Relaxed point defects in Al4TiO8 (C2/m)

Each is one defect in a periodic cell, named by the atoms that it adds and removes. Nearby atoms may have rearranged, and its site needn't be the most stable one. Unless it was free, the lattice is the bulk crystal's, which may come from another functional.

O in place of one Al atom (Al31O65Ti8, charge -2, atomic moments summing to 0.9 μB), loosely relaxed in r2SCAN:
104
Lattice="5.1459 -5.8694 -7.6846 -5.1459 -5.8694 7.6846 -6.5777 -5.8694 -7.6827" pbc="T T T"
Al -0.391 -10.268 -12.524
O -2.156 -10.256 -11.845
O -0.075 -8.802 -11.187
Al -1.899 -11.753 -10.482
Al -1.895 -8.793 -10.48
O -3.723 -11.747 -10.069
O -3.714 -8.785 -10.065
Al -4.629 -13.233 -9.877
Al -4.629 -10.262 -9.874
Al 1.214 -8.812 -9.927
O -1.563 -10.273 -9.422
O -1.524 -7.344 -9.435
O 0.469 -8.838 -8.351
O -5.464 -16.149 -8.325
O -5.416 -13.233 -8.3
O -5.421 -10.26 -8.3
O -5.471 -7.334 -8.32
Ti -6.566 -11.742 -7.672
Ti -0.655 -10.259 -7.702
Ti 5.102 -5.874 -7.691
Ti -0.741 -7.286 -7.647
O -1.771 -5.873 -7.206
O -1.805 -11.75 -7.056
O -1.814 -8.831 -7.045
O -5.821 -14.661 -5.927
O -5.742 -11.744 -5.92
O 0.17 -10.287 -5.95
O -5.868 -8.839 -5.935
O 0.164 -7.36 -5.94
O -5.86 -5.854 -5.94
Al -2.623 -11.727 -5.505
Al -2.638 -8.741 -5.48
Al 3.183 -4.408 -5.466
Al 3.214 -7.346 -5.45
O -3.552 -13.209 -5.297
O -3.555 -10.269 -5.292
O -3.727 -7.481 -5.297
O -3.771 -4.221 -5.349
O 2.316 -8.828 -5.243
O 2.285 -5.882 -5.235
O -3.042 -5.405 -4.983
Al 0.483 -8.811 -4.852
Al -5.406 -7.339 -4.892
Al 0.428 -5.88 -4.872
Al -5.388 -13.208 -4.845
Al -5.378 -10.271 -4.848
O -7.244 -13.197 -4.158
O -1.372 -11.749 -4.204
O -7.245 -10.304 -4.159
O -1.354 -8.826 -4.198
O -7.261 -7.348 -4.162
O -1.153 -5.886 -4.007
O -5.174 -11.752 -3.511
O 0.674 -10.298 -3.499
O -5.224 -8.835 -3.502
O 0.735 -7.428 -3.48
O -5.262 -5.842 -3.528
O 0.734 -4.328 -3.479
Al -1.181 -10.267 -2.865
Al -1.15 -7.316 -2.867
Al -1.136 -4.45 -2.85
Al -7.028 -11.745 -2.809
Al -7.024 -8.823 -2.815
O -3.004 -13.217 -2.473
O -3.001 -10.268 -2.472
O -2.987 -7.34 -2.478
O -2.985 -4.389 -2.48
O -8.871 -11.747 -2.398
O -8.848 -8.834 -2.386
Al -3.908 -5.866 -2.363
Al -3.926 -8.797 -2.266
Al -9.812 -13.205 -2.2
Al -3.915 -11.741 -2.233
Al -9.802 -10.283 -2.205
O -0.863 -11.74 -1.762
O -6.665 -10.277 -1.754
O -0.844 -8.801 -1.752
O -0.843 -2.95 -1.758
O -6.694 -7.35 -1.739
O -0.813 -5.883 -1.658
O -4.662 -8.781 -0.676
O -4.677 -5.874 -0.734
O -4.625 -11.748 -0.647
Ti -5.868 -10.346 0.018
Ti -0.043 -8.802 -0.013
Ti -5.768 -7.349 -0.038
Ti -0.044 -2.944 0.003
O -1.205 -10.262 0.628
O -6.961 -8.799 0.613
O -1.163 -7.335 0.647
O -1.178 -4.43 0.634
O -1.205 -1.473 0.625
O -4.98 -10.264 1.743
O -4.984 -7.341 1.737
Al -7.725 -8.788 2.17
Al -1.905 -7.336 2.239
Al -1.904 -4.417 2.235
O -2.839 -8.79 2.439
O -2.836 -5.878 2.451
Al -4.661 -8.815 2.833
Al -4.67 -5.878 2.825
O -6.513 -8.81 3.479
O -4.479 -7.33 4.186
Al -6.327 -7.35 4.832

O in place of one Ti atom (Al32O65Ti7, charge -2), loosely relaxed in r2SCAN:
104
Lattice="5.1459 -5.8694 -7.6846 -5.1459 -5.8694 7.6846 -6.5777 -5.8694 -7.6827" pbc="T T T"
Al -0.284 -10.311 -12.612
O -2.115 -10.247 -11.817
O -0.062 -8.778 -11.153
Al -1.887 -11.73 -10.525
Al -1.891 -8.809 -10.519
O -3.715 -11.723 -10.11
O -3.727 -8.802 -10.093
Al -4.636 -13.207 -9.893
Al -4.677 -10.271 -9.873
Al 1.201 -8.819 -9.906
O -1.553 -10.265 -9.388
O -1.559 -7.335 -9.405
O -5.545 -7.349 -8.491
O -5.158 -15.744 -8.274
O -5.393 -13.099 -8.336
O -5.468 -10.241 -8.327
O 0.439 -8.808 -8.315
Ti -6.52 -11.775 -7.689
Ti -0.714 -10.274 -7.679
Ti -0.718 -7.344 -7.676
Ti -6.583 -14.834 -7.635
O -1.862 -11.742 -7.028
O -1.863 -8.808 -7.029
O -1.865 -5.872 -7.033
O -5.757 -8.789 -5.963
O -5.751 -14.643 -5.879
O -5.717 -11.722 -5.916
O 0.114 -10.277 -5.918
O 0.119 -7.34 -5.937
O -5.758 -5.86 -5.871
Al -2.645 -11.736 -5.453
Al -2.665 -5.869 -5.456
Al 3.246 -4.404 -5.475
Al -2.635 -8.803 -5.449
Al 3.211 -7.336 -5.436
O -3.562 -13.201 -5.245
O -3.559 -10.266 -5.242
O 2.268 -8.82 -5.185
O -3.558 -7.349 -5.244
O 2.292 -5.862 -5.222
O -3.562 -4.395 -5.237
Al -5.41 -10.241 -4.884
Al -5.433 -7.281 -4.945
Al -5.41 -13.201 -4.846
Al 0.467 -8.803 -4.831
Al 0.471 -5.873 -4.84
O -7.262 -13.186 -4.154
O -1.391 -11.752 -4.161
O -7.237 -10.278 -4.178
O -1.373 -8.817 -4.179
O -7.247 -7.351 -4.155
O -1.387 -5.876 -4.186
O -5.196 -11.744 -3.486
O 0.658 -10.309 -3.459
O -5.192 -8.835 -3.502
O 0.664 -7.336 -3.499
O 0.656 -4.406 -3.509
O -5.211 -5.87 -3.425
Al -7.031 -8.793 -2.856
Al -7.036 -11.735 -2.839
Al -1.155 -10.243 -2.828
Al -1.165 -7.347 -2.782
Al -1.183 -4.443 -2.82
O -8.836 -8.779 -2.507
O -3.013 -13.217 -2.441
O -8.856 -11.721 -2.43
O -2.983 -10.305 -2.413
O -3.012 -7.356 -2.424
O -3.022 -4.415 -2.43
Al -9.775 -13.192 -2.332
Al -3.942 -11.755 -2.219
Al -9.773 -10.238 -2.165
Al -3.93 -8.828 -2.232
Al -3.938 -5.886 -2.209
O -0.829 -8.816 -1.758
O -0.89 -2.967 -1.781
O -0.861 -11.868 -1.75
O -6.697 -10.27 -1.738
O -6.694 -7.336 -1.723
O -0.864 -5.876 -1.745
O -4.713 -8.814 -0.651
O -4.721 -11.747 -0.642
O -4.704 -5.872 -0.616
Ti -5.872 -10.272 -0.004
Ti -5.863 -7.345 -0.009
Ti -0.238 -2.891 0.063
O -1.269 -10.097 0.633
O -7.013 -8.809 0.637
O -1.133 -7.282 0.65
O -1.374 -1.672 0.638
O -1.201 -4.43 0.669
O -5.023 -10.284 1.73
O -5.032 -7.344 1.735
Al -7.809 -8.806 2.203
Al -1.909 -7.348 2.195
Al -1.946 -4.41 2.246
O -2.857 -8.797 2.485
O -2.864 -5.888 2.46
Al -4.671 -8.823 2.811
Al -4.682 -5.88 2.835
O -6.533 -8.819 3.467
O -4.504 -7.349 4.148
Al -6.351 -7.439 4.783
O -4.715 -6.009 6.672

O in place of one Ti atom (Al32O65Ti7, charge -4), loosely relaxed in r2SCAN:
104
Lattice="5.1459 -5.8694 -7.6846 -5.1459 -5.8694 7.6846 -6.5777 -5.8694 -7.6827" pbc="T T T"
Al -0.303 -10.309 -12.59
O -2.124 -10.254 -11.822
O -0.074 -8.768 -11.124
Al -1.912 -11.738 -10.523
Al -1.957 -8.792 -10.522
O -3.766 -8.762 -10.194
O -3.729 -11.739 -10.125
Al -4.652 -13.234 -9.882
Al -4.653 -10.244 -9.882
Al 1.198 -8.795 -9.893
O -1.599 -10.256 -9.387
O -1.561 -7.336 -9.39
O -5.446 -13.105 -8.347
O -5.447 -10.374 -8.346
O 0.422 -8.802 -8.312
O -5.018 -15.635 -8.146
O -5.024 -7.841 -8.147
Ti -6.578 -11.741 -7.659
Ti -0.735 -10.272 -7.686
Ti -0.741 -7.336 -7.672
Ti -6.517 -14.82 -7.637
Ti -6.521 -8.661 -7.64
O -1.893 -11.74 -7.047
O -1.876 -8.803 -7.025
O -1.881 -5.869 -7.014
O 0.108 -10.269 -5.962
O -5.707 -11.741 -5.883
O 0.112 -7.334 -5.943
O -5.766 -14.641 -5.834
O -5.766 -8.843 -5.837
O -5.763 -5.873 -5.823
Al -2.671 -11.741 -5.473
Al -2.668 -8.801 -5.456
Al 3.263 -7.332 -5.517
Al 3.263 -4.406 -5.516
Al -2.682 -5.87 -5.438
O 2.306 -5.869 -5.273
O -3.571 -13.21 -5.226
O -3.57 -10.272 -5.226
O 2.287 -8.797 -5.249
O -3.572 -7.347 -5.205
O -3.573 -4.394 -5.204
Al -5.449 -7.308 -4.908
Al -5.428 -13.203 -4.818
Al -5.427 -10.279 -4.821
Al 0.492 -8.799 -4.845
Al 0.484 -5.87 -4.837
O -1.401 -11.74 -4.233
O -1.397 -8.796 -4.2
O -1.396 -5.869 -4.184
O -7.259 -13.178 -4.141
O -7.258 -10.3 -4.142
O -7.27 -7.355 -4.138
O 0.644 -10.237 -3.562
O -5.202 -11.737 -3.454
O 0.662 -7.318 -3.516
O 0.662 -4.422 -3.518
O -5.218 -8.835 -3.444
O -5.219 -5.865 -3.386
Al -1.168 -10.21 -2.882
Al -7.096 -11.738 -2.811
Al -7.103 -8.815 -2.839
Al -1.157 -7.334 -2.787
Al -1.158 -4.41 -2.789
O -8.911 -8.846 -2.512
O -2.999 -13.198 -2.416
O -8.856 -11.738 -2.388
O -2.999 -10.279 -2.417
O -3.016 -7.352 -2.405
O -3.016 -4.387 -2.404
Al -3.938 -11.739 -2.201
Al -3.948 -8.813 -2.21
Al -3.923 -5.869 -2.195
Al -9.931 -13.135 -2.084
Al -9.932 -10.342 -2.084
O -0.831 -11.74 -1.879
O -0.792 -8.814 -1.786
O -0.793 -2.93 -1.787
O -6.705 -10.27 -1.707
O -6.743 -7.351 -1.705
O -0.909 -5.871 -1.745
O -4.722 -11.739 -0.628
O -4.723 -8.806 -0.629
O -4.722 -5.87 -0.622
Ti -5.887 -10.274 0.012
Ti -5.879 -7.341 -0.002
O -1.225 -10.101 0.611
O -1.23 -1.643 0.609
O -7.022 -8.806 0.659
O -1.144 -7.299 0.679
O -1.145 -4.446 0.677
O -5.034 -10.274 1.74
O -5.038 -7.339 1.721
Al -7.814 -8.81 2.227
Al -1.922 -7.343 2.223
Al -1.921 -4.395 2.222
O -2.859 -8.811 2.434
O -2.867 -5.869 2.442
Al -4.655 -8.81 2.838
Al -4.68 -5.871 2.837
O -6.543 -8.813 3.484
O -4.502 -7.373 4.123
Al -6.315 -7.402 4.802
O -4.559 -5.867 6.169

O in place of one Ti atom (Al32O65Ti7, charge -1, atomic moments summing to 0.8 μB), loosely relaxed in r2SCAN:
104
Lattice="5.1459 -5.8694 -7.6846 -5.1459 -5.8694 7.6846 -6.5777 -5.8694 -7.6827" pbc="T T T"
Al -0.266 -10.215 -12.506
O -2.09 -10.275 -11.848
O -0.058 -8.797 -11.146
Al -1.903 -11.728 -10.518
Al -1.898 -8.798 -10.501
O -3.724 -11.723 -10.12
O -3.729 -8.81 -10.107
Al -4.642 -13.209 -9.894
Al -4.688 -10.273 -9.872
Al 1.21 -8.817 -9.886
O -1.553 -10.268 -9.405
O -1.556 -7.333 -9.405
O -5.541 -7.34 -8.497
O -5.121 -15.743 -8.262
O -5.399 -13.111 -8.335
O -5.477 -10.243 -8.324
O 0.438 -8.81 -8.305
Ti -6.533 -11.784 -7.692
Ti -0.722 -10.272 -7.674
Ti -0.715 -7.342 -7.674
Ti -6.546 -14.842 -7.629
O -1.87 -11.741 -7.035
O -1.871 -8.803 -7.032
O -1.867 -5.871 -7.035
O -5.735 -8.781 -5.96
O -5.72 -14.63 -5.866
O -5.724 -11.717 -5.924
O 0.099 -10.279 -5.918
O 0.108 -7.339 -5.931
O -5.65 -5.839 -5.941
Al -2.645 -11.729 -5.452
Al -2.646 -8.792 -5.455
Al -2.63 -5.863 -5.45
Al 3.22 -4.404 -5.468
Al 3.172 -7.342 -5.443
O -3.585 -7.317 -5.267
O -3.587 -4.416 -5.254
O -3.564 -13.194 -5.238
O -3.563 -10.259 -5.239
O 2.255 -8.825 -5.199
O 2.272 -5.862 -5.221
Al -5.41 -10.25 -4.894
Al -5.418 -7.357 -4.854
Al -5.407 -13.174 -4.848
Al 0.453 -8.806 -4.828
Al 0.458 -5.872 -4.832
O -7.258 -13.197 -4.154
O -1.395 -11.75 -4.156
O -7.232 -10.264 -4.183
O -1.389 -8.809 -4.173
O -7.227 -7.306 -4.206
O -1.385 -5.874 -4.176
O -5.2 -11.742 -3.491
O 0.651 -10.305 -3.46
O -5.192 -8.814 -3.506
O 0.654 -7.343 -3.493
O -5.2 -5.87 -3.478
O 0.648 -4.401 -3.507
Al -7.035 -11.735 -2.836
Al -1.163 -10.252 -2.825
Al -7.039 -8.804 -2.846
Al -1.167 -7.358 -2.769
Al -1.187 -4.442 -2.815
O -8.841 -8.776 -2.531
O -3.018 -13.215 -2.438
O -8.853 -11.723 -2.442
O -2.99 -10.304 -2.409
O -3.019 -7.357 -2.433
O -3.029 -4.418 -2.438
Al -9.774 -13.194 -2.347
Al -3.947 -11.755 -2.219
Al -9.773 -10.242 -2.173
Al -3.929 -8.83 -2.22
Al -3.941 -5.888 -2.214
O -0.9 -2.966 -1.774
O -0.867 -11.873 -1.74
O -6.694 -10.269 -1.741
O -0.834 -8.833 -1.735
O -6.694 -7.334 -1.749
O -0.872 -5.88 -1.738
O -4.721 -11.746 -0.639
O -4.718 -8.81 -0.646
O -4.721 -5.871 -0.631
Ti -5.873 -10.273 -0.004
Ti -5.873 -7.344 -0.007
Ti -0.231 -2.9 0.059
O -7.024 -8.809 0.629
O -1.128 -7.307 0.649
O -1.139 -10.192 0.707
O -1.203 -4.425 0.667
O -1.31 -1.633 0.669
O -5.036 -10.284 1.732
O -5.046 -7.342 1.729
Al -7.825 -8.805 2.192
Al -1.908 -7.348 2.193
Al -1.948 -4.412 2.246
O -2.864 -8.799 2.463
O -2.865 -5.891 2.454
Al -4.684 -8.822 2.808
Al -4.686 -5.881 2.834
O -6.551 -8.824 3.464
O -4.511 -7.354 4.14
Al -6.359 -7.437 4.781
O -4.708 -6.004 6.655

O in place of one Ti atom (Al32O65Ti7, charge -3, atomic moments summing to 0.9 μB), loosely relaxed in r2SCAN:
104
Lattice="5.1459 -5.8694 -7.6846 -5.1459 -5.8694 7.6846 -6.5777 -5.8694 -7.6827" pbc="T T T"
Al -0.294 -10.289 -12.566
O -2.118 -10.266 -11.834
O -0.067 -8.78 -11.129
Al -1.913 -11.738 -10.516
Al -1.945 -8.793 -10.517
O -3.76 -8.773 -10.181
O -3.731 -11.739 -10.127
Al -4.657 -13.226 -9.885
Al -4.657 -10.252 -9.885
Al 1.203 -8.797 -9.887
O -1.596 -10.26 -9.394
O -1.561 -7.337 -9.395
O -5.432 -13.126 -8.336
O -5.432 -10.349 -8.336
O 0.418 -8.804 -8.311
O -5.06 -15.706 -8.152
O -5.061 -7.768 -8.152
Ti -6.557 -11.74 -7.662
Ti -0.74 -10.272 -7.683
Ti -0.74 -7.334 -7.672
Ti -6.546 -14.81 -7.63
Ti -6.55 -8.67 -7.63
O -1.894 -11.74 -7.038
O -1.881 -8.801 -7.029
O -1.881 -5.869 -7.016
O 0.099 -10.272 -5.957
O -5.706 -11.739 -5.889
O 0.109 -7.334 -5.943
O -5.759 -14.642 -5.845
O -5.759 -8.837 -5.847
O -5.767 -5.871 -5.848
Al -2.663 -11.74 -5.458
Al -2.674 -8.796 -5.46
Al 3.243 -7.336 -5.502
Al 3.244 -4.403 -5.502
Al -2.665 -5.87 -5.435
O 2.298 -5.869 -5.267
O -3.568 -13.209 -5.218
O -3.567 -10.271 -5.218
O 2.284 -8.803 -5.246
O -3.58 -7.335 -5.216
O -3.581 -4.405 -5.217
Al 0.483 -8.799 -4.851
Al -5.44 -7.322 -4.881
Al -5.422 -13.2 -4.823
Al -5.422 -10.278 -4.824
Al 0.477 -5.87 -4.837
O -1.399 -11.74 -4.193
O -1.404 -8.792 -4.197
O -1.393 -5.87 -4.175
O -7.256 -13.185 -4.145
O -7.256 -10.293 -4.146
O -7.264 -7.343 -4.15
O 0.644 -10.232 -3.559
O -5.201 -11.739 -3.459
O 0.662 -7.322 -3.516
O 0.662 -4.419 -3.516
O -5.212 -8.828 -3.445
O -5.216 -5.869 -3.413
Al -1.178 -10.196 -2.889
Al -7.087 -11.739 -2.814
Al -7.091 -8.815 -2.834
Al -1.158 -7.33 -2.786
Al -1.159 -4.412 -2.787
O -8.905 -8.836 -2.497
O -2.994 -13.196 -2.403
O -8.859 -11.738 -2.406
O -2.993 -10.284 -2.403
O -3.013 -7.349 -2.404
O -3.014 -4.391 -2.403
Al -3.943 -11.74 -2.2
Al -3.942 -8.813 -2.203
Al -3.928 -5.871 -2.199
Al -9.904 -13.156 -2.117
Al -9.905 -10.321 -2.114
O -0.808 -11.742 -1.833
O -0.797 -8.813 -1.777
O -0.797 -2.928 -1.778
O -6.707 -10.272 -1.711
O -6.741 -7.349 -1.711
O -0.885 -5.871 -1.74
O -4.723 -11.739 -0.627
O -4.728 -8.805 -0.626
O -4.731 -5.87 -0.628
Ti -5.886 -10.277 0.012
Ti -5.886 -7.34 0.001
O -1.226 -10.106 0.625
O -1.228 -1.632 0.624
O -7.027 -8.809 0.656
O -1.136 -7.302 0.673
O -1.137 -4.437 0.673
O -5.036 -10.275 1.742
O -5.046 -7.337 1.727
Al -7.82 -8.814 2.224
Al -1.918 -7.343 2.219
Al -1.918 -4.397 2.219
O -2.862 -8.805 2.438
O -2.864 -5.87 2.437
Al -4.663 -8.811 2.833
Al -4.675 -5.871 2.83
O -6.551 -8.819 3.487
O -4.502 -7.379 4.125
Al -6.325 -7.416 4.793
O -4.548 -5.872 6.087

Al in place of one O atom (Al33O63Ti8, charge +3), loosely relaxed in r2SCAN:
104
Lattice="5.1459 -5.8694 -7.6846 -5.1459 -5.8694 7.6846 -6.5777 -5.8694 -7.6827" pbc="T T T"
Al -0.308 -10.226 -12.637
O -2.094 -10.306 -11.857
O -0.041 -8.826 -11.244
Al -1.946 -11.753 -10.525
Al -1.885 -8.827 -10.508
O -3.737 -11.755 -10.081
O -3.717 -8.836 -10.08
Al -4.675 -13.225 -9.939
Al -4.675 -10.285 -9.934
Al 1.194 -8.835 -9.92
O -1.42 -10.335 -9.457
O -1.526 -7.364 -9.438
O -5.485 -13.216 -8.356
O -5.494 -10.295 -8.355
O -5.52 -16.118 -8.342
O 0.463 -8.81 -8.32
O -5.521 -7.392 -8.342
Ti -6.379 -11.766 -7.653
Ti -0.686 -10.232 -7.654
Ti -0.691 -7.323 -7.702
O -1.79 -11.754 -7.082
O -1.846 -8.847 -7.071
O -1.859 -5.882 -7.064
O -5.907 -14.605 -5.991
O -5.905 -8.9 -5.992
O -5.825 -11.753 -5.937
O 0.136 -10.289 -5.939
O 0.108 -7.356 -5.949
O -5.791 -5.882 -5.944
Al -2.642 -11.753 -5.521
Al -2.671 -8.832 -5.509
Al -2.7 -5.882 -5.516
Al 3.194 -7.345 -5.445
Al 3.196 -4.42 -5.445
O -3.611 -13.206 -5.341
O -3.611 -10.3 -5.341
O -3.626 -7.37 -5.333
O -3.623 -4.392 -5.33
O 2.287 -8.814 -5.228
O 2.274 -5.882 -5.226
Al -5.455 -7.411 -4.955
Al 0.452 -8.813 -4.86
Al 0.439 -5.884 -4.881
Al -5.415 -13.223 -4.826
Al -5.417 -10.284 -4.828
O -7.264 -13.213 -4.174
O -1.404 -11.754 -4.205
O -7.264 -10.293 -4.175
O -1.429 -8.808 -4.206
O -7.241 -7.33 -4.173
O -1.442 -5.879 -4.203
O -5.19 -8.815 -3.562
O -5.205 -11.754 -3.539
O 0.631 -10.264 -3.491
O 0.613 -7.33 -3.497
O 0.619 -4.435 -3.499
Al -1.222 -10.285 -2.873
Al -1.238 -7.349 -2.92
Al -1.228 -4.417 -2.924
Al -7.062 -11.753 -2.821
Al -7.028 -8.811 -2.824
O -3.033 -13.234 -2.471
O -3.033 -10.277 -2.473
Al -4.301 -5.89 -2.53
O -8.893 -11.754 -2.382
O -8.861 -8.803 -2.397
O -3.066 -7.268 -2.372
Al -3.946 -11.755 -2.254
O -3.058 -4.509 -2.326
Al -9.81 -13.233 -2.223
Al -9.81 -10.274 -2.223
Al -3.95 -8.805 -2.243
O -0.878 -11.753 -1.753
O -6.672 -10.275 -1.754
O -0.924 -8.782 -1.767
O -6.558 -7.301 -1.775
O -0.921 -2.985 -1.769
O -1.015 -5.881 -1.7
O -4.7 -11.753 -0.655
O -4.68 -8.828 -0.64
O -4.362 -5.891 -0.607
Al -2.485 -5.844 -0.592
Ti -0.12 -8.872 -0.071
Ti -0.125 -2.911 -0.067
Ti -0.08 -11.764 -0.034
Ti -5.839 -10.29 -0.016
Ti -5.812 -7.379 0.027
O -1.45 -7.166 0.489
O -1.458 -4.571 0.487
O -1.216 -10.286 0.623
O -6.981 -8.785 0.612
O -1.218 -1.483 0.624
O -5.034 -10.28 1.735
O -5.006 -7.346 1.746
Al -7.812 -8.8 2.17
Al -1.942 -7.342 2.23
Al -1.944 -4.417 2.233
O -2.854 -8.817 2.45
O -2.88 -5.88 2.46
Al -4.689 -8.822 2.824
Al -4.698 -5.883 2.853
O -6.575 -8.829 3.479
O -4.514 -7.373 4.193
Al -6.367 -7.352 4.811

Al in place of one O atom (Al33O63Ti8, charge +5), loosely relaxed in r2SCAN:
104
Lattice="5.1459 -5.8694 -7.6846 -5.1459 -5.8694 7.6846 -6.5777 -5.8694 -7.6827" pbc="T T T"
Al -0.29 -10.127 -12.694
O -2.035 -10.327 -11.871
O -0.063 -8.801 -11.287
Al -1.975 -11.77 -10.451
Al -1.882 -8.813 -10.503
O -3.721 -8.827 -10.053
Al -4.7 -13.204 -9.956
O -3.728 -11.756 -10.03
Al 1.167 -8.776 -9.979
Al -4.693 -10.275 -9.904
O -1.397 -10.352 -9.493
O -1.49 -7.324 -9.455
O -5.56 -13.161 -8.408
O -5.626 -10.334 -8.401
O -5.558 -7.308 -8.357
O -5.501 -16.106 -8.344
O 0.469 -8.781 -8.345
Ti -6.451 -14.622 -7.713
Ti -0.603 -10.225 -7.688
Ti -0.688 -7.332 -7.702
O -1.795 -11.768 -7.112
O -1.827 -8.817 -7.081
O -1.874 -5.822 -7.076
O -5.872 -8.92 -6.128
O -5.851 -14.577 -6.004
O -5.923 -11.78 -5.999
O 0.11 -10.258 -5.915
O 0.1 -7.319 -5.946
O -5.801 -5.822 -5.9
Al -2.657 -11.736 -5.55
Al -2.689 -8.809 -5.532
Al -2.712 -5.852 -5.509
O -3.622 -13.19 -5.385
O -3.616 -10.29 -5.385
O -3.65 -7.329 -5.357
Al 3.167 -7.307 -5.443
Al 3.206 -4.405 -5.423
O -3.631 -4.361 -5.34
O 2.27 -8.777 -5.201
Al -5.48 -7.479 -5.174
O 2.262 -5.85 -5.184
Al -5.431 -10.296 -4.945
Al 0.431 -8.78 -4.865
Al 0.42 -5.86 -4.865
Al -5.414 -13.161 -4.824
O -7.261 -13.213 -4.178
O -1.44 -11.702 -4.202
O -7.293 -10.271 -4.197
O -1.458 -8.796 -4.2
O -7.227 -7.28 -4.185
O -1.451 -5.864 -4.219
O -5.239 -8.804 -3.799
O -5.196 -11.701 -3.589
O 0.624 -10.229 -3.471
O 0.566 -7.325 -3.475
O 0.594 -4.424 -3.478
Al -7.061 -8.819 -2.953
Al -1.297 -7.348 -2.95
Al -1.266 -4.353 -2.965
Al -1.255 -10.251 -2.938
Al -7.027 -11.717 -2.841
O -3.077 -13.144 -2.497
O -3.066 -4.374 -2.481
O -8.845 -11.715 -2.36
O -8.839 -8.764 -2.381
Al -4.479 -8.457 -2.282
O -3.106 -7.344 -2.345
Al -9.789 -13.198 -2.215
Al -3.989 -11.657 -2.241
Al -9.789 -10.253 -2.235
O -3.104 -10.099 -2.235
O -6.179 -7.384 -1.932
O -0.939 -11.681 -1.754
O -6.482 -10.156 -1.813
O -0.952 -2.913 -1.809
O -1.044 -8.804 -1.702
O -1.211 -5.873 -1.708
Al -3.056 -5.797 -1.468
Al -2.532 -9.112 -0.652
O -4.696 -11.718 -0.619
O -4.345 -8.768 -0.488
O -4.469 -5.832 -0.437
Ti -0.092 -11.771 -0.106
Ti -0.229 -2.932 -0.108
Ti -5.858 -10.312 0.046
Ti -0.103 -5.819 0.006
Ti -5.725 -7.256 0.133
O -1.452 -10.142 0.512
O -1.449 -7.486 0.489
O -6.927 -8.737 0.565
O -1.354 -4.43 0.558
O -1.221 -1.422 0.638
O -5.036 -10.245 1.751
O -5.002 -7.325 1.804
Al -7.798 -8.772 2.125
Al -1.949 -7.345 2.233
Al -1.992 -4.396 2.228
O -2.869 -8.816 2.5
O -2.873 -5.877 2.462
Al -4.69 -8.803 2.881
Al -4.676 -5.838 2.881
O -6.569 -8.776 3.443
O -4.519 -7.31 4.217
Al -6.412 -7.302 4.782

Al in place of one O atom (Al33O63Ti8, charge +4, atomic moments summing to 0.4 μB), loosely relaxed in r2SCAN:
104
Lattice="5.1459 -5.8694 -7.6846 -5.1459 -5.8694 7.6846 -6.5777 -5.8694 -7.6827" pbc="T T T"
Al -0.318 -10.165 -12.737
O -2.084 -10.319 -11.866
O -0.043 -8.81 -11.301
Al -1.995 -11.751 -10.553
Al -1.842 -8.829 -10.537
O -3.675 -8.859 -10.058
O -3.728 -11.753 -10.044
Al -4.687 -13.225 -9.938
Al -4.687 -10.281 -9.937
Al 1.162 -8.832 -9.947
O -1.164 -10.43 -9.56
O -1.493 -7.381 -9.444
O -5.51 -13.216 -8.369
O -5.512 -10.291 -8.369
O -5.539 -16.105 -8.347
O 0.482 -8.803 -8.31
O -5.541 -7.4 -8.347
Ti -6.369 -11.755 -7.655
Ti -0.674 -7.318 -7.698
Ti -0.625 -10.23 -7.6
O -1.764 -11.754 -7.107
O -1.829 -8.871 -7.088
O -1.857 -5.883 -7.067
O -5.93 -14.567 -6.025
O -5.929 -8.937 -6.025
O -5.823 -11.752 -5.943
O 0.147 -10.285 -5.91
O 0.105 -7.359 -5.941
O -5.782 -5.882 -5.925
Al -2.63 -11.752 -5.54
Al -2.67 -8.836 -5.523
Al -2.716 -5.883 -5.523
O -3.606 -13.2 -5.367
O -3.606 -10.305 -5.367
O -3.639 -7.377 -5.362
Al 3.18 -7.341 -5.447
O -3.638 -4.389 -5.359
Al 3.18 -4.423 -5.447
O 2.285 -8.811 -5.202
O 2.264 -5.882 -5.195
Al -5.464 -7.47 -5.054
Al 0.419 -5.883 -4.866
Al -5.41 -13.208 -4.843
Al -5.409 -10.297 -4.843
Al 0.449 -8.795 -4.823
O -7.262 -13.209 -4.164
O -1.397 -11.752 -4.208
O -7.262 -10.295 -4.165
O -1.439 -8.805 -4.21
O -7.229 -7.315 -4.181
O -1.46 -5.883 -4.207
O -5.207 -11.753 -3.55
O -5.189 -8.827 -3.618
O 0.64 -10.253 -3.465
O 0.594 -7.325 -3.481
O 0.594 -4.442 -3.482
Al -1.24 -10.276 -2.878
Al -6.985 -8.806 -2.854
Al -1.306 -7.334 -2.919
Al -1.303 -4.434 -2.921
Al -7.047 -11.752 -2.815
O -3.05 -13.236 -2.489
O -3.05 -10.273 -2.49
O -8.876 -11.753 -2.359
O -8.819 -8.776 -2.373
O -3.166 -7.253 -2.425
O -3.164 -4.519 -2.412
Al -3.948 -11.754 -2.266
Al -3.984 -8.808 -2.265
Al -4.413 -5.89 -2.315
Al -9.782 -13.244 -2.205
Al -9.78 -10.26 -2.205
O -6.297 -7.199 -1.88
O -0.901 -11.753 -1.753
O -6.638 -10.254 -1.759
O -0.983 -8.764 -1.766
O -0.981 -3.004 -1.767
O -1.088 -5.883 -1.679
O -4.685 -11.753 -0.655
O -4.663 -8.833 -0.626
O -4.277 -5.885 -0.478
Al -2.449 -5.873 -0.457
Ti -0.094 -11.753 -0.06
Ti -0.162 -8.859 -0.092
Ti -0.163 -2.912 -0.092
Ti -5.818 -10.313 -0.014
Ti -5.766 -7.4 0.087
O -1.453 -7.182 0.518
O -1.455 -4.575 0.518
O -1.222 -10.292 0.629
O -6.971 -8.763 0.596
O -1.221 -1.474 0.629
O -5.039 -10.276 1.743
O -4.998 -7.35 1.776
Al -7.815 -8.799 2.16
Al -1.943 -7.35 2.258
Al -1.944 -4.413 2.259
O -2.86 -8.823 2.481
O -2.882 -5.882 2.47
Al -4.696 -8.84 2.861
Al -4.687 -5.882 2.9
O -6.585 -8.83 3.474
O -4.507 -7.383 4.219
Al -6.386 -7.361 4.806
